Relaxed structures: I23 Bi12GeO20(110) on Pnma YAlO3(100)

1 cell of Bi12GeO20(110) on 2 of YAlO3(100), with [1-11] along [01-1]; the film is strained by +2.9% and +2.2% in the plane and −1.6% along its normal. The learned potential PET-MAD placed the film on the substrate, for up to three pairs of terminations. DFT then relaxed up to 6 Å on each side of the interface, with the rest of the substrate held and the rest of the film rigid, and the same atoms of each slab alone.

The interface (28 Al, 36 Bi, 3 Ge, 144 O and 28 Y atoms), relaxed in r2SCAN+rVV10:
239
Lattice="5.168 7.3587 0 -5.168 7.3587 0 0 0 53.76" pbc="T T F"
O -1.65 3.56 7.254
O -1.649 7.481 7.255
O 3.519 7.481 7.255
O -1.65 10.919 7.254
Y -2.442 5.521 7.908
Y 2.726 5.521 7.908
O 0.43 1.84 7.976
O 0.43 9.199 7.976
O -0.215 5.519 8.181
O -0.215 12.878 8.181
Al -0.123 3.587 8.256
Al -0.122 7.452 8.257
Al 5.046 7.452 8.257
Y -2.548 9.201 8.335
Y 2.62 9.201 8.335
Al -0.123 10.945 8.256
O 1.501 3.975 9.213
O -3.666 7.061 9.214
O 1.502 7.061 9.214
O 1.501 11.334 9.213
O -1.039 3.371 9.811
O -1.037 7.665 9.813
O 4.131 7.665 9.813
O -1.039 10.73 9.811
Y 0.117 5.519 10.523
Y 0.117 12.878 10.523
O -3.016 9.198 10.702
O 2.152 9.198 10.702
Al -2.587 7.375 10.812
Al 2.58 7.375 10.812
Al -2.587 11.021 10.813
Al 2.581 11.021 10.813
O -2.162 5.519 10.896
O 3.006 5.519 10.896
Y -0.051 1.84 11.141
Y -0.051 9.199 11.141
O 1.077 4.005 11.936
O -4.09 7.032 11.936
O 1.078 7.032 11.936
O 1.078 11.364 11.936
O -1.518 3.357 12.395
O -1.518 7.681 12.395
O 3.65 7.681 12.395
O -1.518 10.716 12.395
Y -2.645 5.519 13.217
Y 2.523 5.519 13.217
O 0.429 1.84 13.382
O 0.429 9.198 13.382
Al 0 0 13.493
Al 0 3.679 13.493
Al 0 7.359 13.493
Al 0 11.038 13.493
O -0.429 5.519 13.604
O -0.429 12.878 13.604
Y -2.523 9.198 13.77
Y 2.645 9.198 13.77
O 1.518 4.001 14.591
O -3.65 7.037 14.591
O 1.518 7.037 14.591
O 1.518 11.36 14.591
O -1.066 3.357 15.049
O -1.066 7.681 15.049
O 4.102 7.681 15.049
O -1.066 10.716 15.049
Y 0.061 5.519 15.871
Y 0.061 12.878 15.871
O -3.013 9.198 16.036
O 2.155 9.198 16.036
Al -2.584 3.679 16.147
Al 2.584 3.679 16.147
Al -2.584 7.359 16.147
Al 2.584 7.359 16.147
O -2.155 5.519 16.259
O 3.013 5.519 16.259
Y -0.061 1.84 16.424
Y -0.061 9.198 16.424
O 1.066 4.001 17.245
O -4.102 7.037 17.245
O 1.066 7.037 17.245
O 1.066 11.36 17.245
O -1.518 3.357 17.704
O -1.518 7.681 17.704
O 3.65 7.681 17.704
O -1.518 10.716 17.704
Y -2.645 5.519 18.525
Y 2.523 5.519 18.525
O 0.429 1.84 18.69
O 0.429 9.198 18.69
Al 0 0 18.801
Al 0 3.679 18.801
Al 0 7.359 18.801
Al 0 11.038 18.801
O -0.429 5.519 18.913
O -0.429 12.878 18.913
Y -2.523 9.198 19.078
Y 2.645 9.198 19.078
O 1.525 3.994 19.891
O -3.643 7.035 19.896
O 1.52 7.041 19.889
O 1.523 11.365 19.9
O -1.071 3.362 20.377
O -1.061 7.674 20.385
O 4.094 7.686 20.366
O -1.058 10.711 20.374
Y 0.048 5.545 21.137
Y 0.068 12.852 21.149
O -3.014 9.192 21.359
O 2.154 9.202 21.352
O 3.028 5.53 21.54
Al -2.571 7.352 21.481
Al 2.564 7.376 21.456
Al -2.567 11.028 21.468
Al 2.571 11.032 21.488
O -2.146 5.51 21.595
Y -0.076 1.831 21.72
Y -0.076 9.198 21.829
O 1.056 4.051 22.502
O -4.113 7.013 22.512
O 1.032 7.004 22.542
O 1.039 11.383 22.56
O -1.52 3.363 23.104
O -1.53 7.651 23.113
O 3.633 7.666 23.083
O -1.545 10.719 23.075
Y 2.53 5.592 23.745
Y -2.682 5.479 23.861
O 0.356 1.83 23.96
Al 0.08 3.727 23.978
Al -5.099 7.315 24.012
O 0.446 9.188 23.997
Al 0.063 11.058 24.24
Al 0.065 7.347 24.264
O -0.489 5.459 24.449
O -0.479 12.927 24.359
Y -2.536 9.138 24.509
Y 2.601 9.18 24.596
O 1.458 3.731 25.149
O 1.677 7.122 25.132
O -3.701 7.174 25.186
O 1.687 11.242 25.166
O -1.01 10.591 25.708
O -1.005 7.845 25.849
O 3.903 8.715 26.386
Bi 2.611 4.743 26.706
Bi -1.113 5.857 27.067
Bi 0.743 13.422 27.148
Bi -0.638 9.379 27.425
Bi 0.048 2.309 27.727
O 0.785 5.352 27.728
O -2.392 10.435 28.012
O -1.654 3.86 28.081
O 3.985 6.2 28.073
O -3.7 7.843 28.137
Bi 2.393 7.741 28.155
O -1.029 6.931 28.994
O 4 8.694 29.183
O 1.27 9.739 29.187
O 1.313 12.585 29.254
Ge 2.315 11.133 29.368
O 2.057 6.755 30.081
Bi -2.847 7.574 30.16
Bi 0.423 5.367 30.319
Bi -1.158 12.418 30.509
O -1.627 9.269 30.79
O -1.991 3.785 30.885
O 0.785 2.018 31.048
Bi 3.971 8.744 31.37
Bi 0.311 9.018 31.545
O -0.455 14.018 31.684
O 2.236 4.723 31.873
O -0.459 6.462 31.878
O 0.1 11.211 31.943
Bi -3.209 4.872 32.667
Bi 1.954 2.88 32.786
O 0.097 3.868 33.502
O -0.419 8.599 33.576
O 2.274 10.373 33.565
O -0.477 1.073 33.74
Bi 0.291 6.076 33.904
Bi 3.963 6.311 34.093
O 0.741 12.986 34.423
O -1.657 5.803 34.596
O -2.034 11.312 34.797
Bi -1.151 2.661 34.906
Bi -2.867 7.564 35.196
Bi 0.275 9.756 35.162
O 1.988 8.402 35.43
O 1.159 2.364 36.194
Ge 2.116 3.862 36.249
O 4.127 6.76 36.249
O -1.035 8.331 36.227
O 1.018 5.261 36.289
O -3.201 6.721 37.073
Bi 2.331 7.532 37.299
Bi 0.286 12.68 37.337
Bi -1.14 5.066 37.557
O -2.031 11.233 37.696
O 3.515 9.273 37.898
O 0.747 9.451 38.076
Bi -1.197 8.744 38.406
Bi 0.311 1.659 38.581
O -0.455 6.66 38.72
O -2.932 4.723 38.91
O -0.459 13.821 38.915
O 0.1 3.852 38.98
Bi 1.959 4.872 39.704
Bi 1.954 10.239 39.822
O 0.097 11.226 40.538
O -0.419 1.24 40.612
O -2.894 10.373 40.601
O -0.477 8.431 40.776
Bi 0.291 13.435 40.941
Bi -1.205 6.311 41.129
O 0.78 5.703 41.429
O 3.511 5.816 41.654
O -2.079 3.847 41.773
Bi -1.177 10.031 41.93
Bi 0.303 2.387 42.216
Bi 2.298 7.545 42.181
O -3.271 8.3 42.476
O -1.086 6.723 43.242
O 4.117 8.388 43.309
O 1.06 9.8 43.334
Ge 2.231 11.191 43.316
O 1.239 12.652 43.4
O 1.894 6.928 44.108
Bi -2.867 7.358 44.336
O -1.812 3.65 44.624
Bi 0.296 5.536 44.643
Bi -0.98 12.583 44.713
O -1.615 9.217 44.777
O 0.901 2.156 45.182
Bi 4.1 8.844 45.404
Bi 0.451 9.036 45.403
O -0.287 14.206 45.737
O 2.251 4.773 45.787
O -0.347 7.025 45.925
O -0.428 11.008 46.159
Bi -2.576 10.227 46.468

The strained slab of I23 Bi12GeO20(110) alone (36 Bi, 3 Ge and 60 O atoms), relaxed in r2SCAN+rVV10:
99
Lattice="5.168 7.3587 0 -5.168 7.3587 0 0 0 33.6" pbc="T T F"
Bi 2.567 4.884 6.591
O -0.462 11.437 6.874
O -0.352 0.683 7.137
O -2.95 10.328 7.234
O -0.286 8.269 7.333
Bi 0.431 13.379 7.648
Bi -1.081 6.272 7.653
O 0.881 5.598 7.872
O 3.538 5.868 8.29
Bi -1.016 9.876 8.34
Bi 0.284 2.182 8.399
O -1.858 4.111 8.419
Bi 2.291 7.745 8.723
O -3.242 8.217 8.95
O -1.059 6.721 9.741
O 1.215 9.81 9.663
Ge 2.202 11.277 9.742
O 1.02 12.667 9.722
O 4.081 8.363 9.805
O 1.882 6.795 10.572
Bi 0.276 5.344 10.839
Bi -2.865 7.571 10.874
Bi -1.197 12.436 11.11
O -2.103 3.931 11.278
O -1.652 9.288 11.4
O 0.773 2.03 11.633
Bi 3.959 8.758 11.929
Bi 0.299 9.032 12.104
O -0.467 14.033 12.243
O 2.224 4.737 12.432
O -0.471 6.477 12.438
O 0.088 11.225 12.502
Bi -3.221 4.886 13.226
Bi 1.942 2.894 13.345
O 0.085 3.882 14.061
O -0.431 8.613 14.135
O 2.262 10.387 14.124
O -0.489 1.087 14.3
Bi 0.279 6.091 14.463
Bi 3.951 6.325 14.652
O 0.73 13.001 14.982
O -1.669 5.817 15.155
O -2.046 11.327 15.356
Bi -1.162 2.675 15.465
Bi 0.263 9.771 15.721
Bi -2.878 7.578 15.755
O 1.976 8.416 15.989
O 1.147 2.378 16.753
Ge 2.104 3.876 16.808
O 1.006 5.275 16.848
O 4.115 6.775 16.808
O -1.047 8.345 16.786
O -3.212 6.735 17.632
Bi 2.319 7.546 17.858
Bi 0.275 12.694 17.896
Bi -1.152 5.08 18.116
O -2.043 11.247 18.255
O 3.503 9.287 18.457
O 0.736 9.465 18.635
Bi -1.209 8.758 18.965
Bi 0.299 1.674 19.14
O -0.467 6.674 19.279
O 0.088 3.867 19.539
O -2.944 4.737 19.469
O -0.471 13.835 19.474
Bi 1.947 4.886 20.263
Bi 1.942 10.253 20.381
O 0.085 11.241 21.097
O -0.431 1.254 21.171
O -2.906 10.387 21.16
O -0.489 8.446 21.336
Bi 0.279 13.449 21.5
Bi -1.217 6.325 21.689
O 0.768 5.717 21.988
O 3.499 5.831 22.213
O -2.091 3.861 22.332
Bi -1.189 10.045 22.489
Bi 2.287 7.559 22.74
Bi 0.291 2.401 22.775
O -3.283 8.314 23.035
O -1.098 6.737 23.801
O 4.106 8.403 23.868
O 1.049 9.814 23.893
Ge 2.219 11.205 23.875
O 1.227 12.666 23.959
O 1.882 6.942 24.666
Bi -2.879 7.372 24.895
O -1.824 3.664 25.183
Bi 0.284 5.55 25.202
O -1.627 9.232 25.336
Bi -0.992 12.598 25.272
O 0.889 2.17 25.741
Bi 4.088 8.858 25.963
Bi 0.44 9.051 25.962
O 2.239 4.787 26.346
O -0.299 14.22 26.296
O -0.358 7.04 26.483
O -0.44 11.022 26.718
Bi -2.588 10.241 27.027
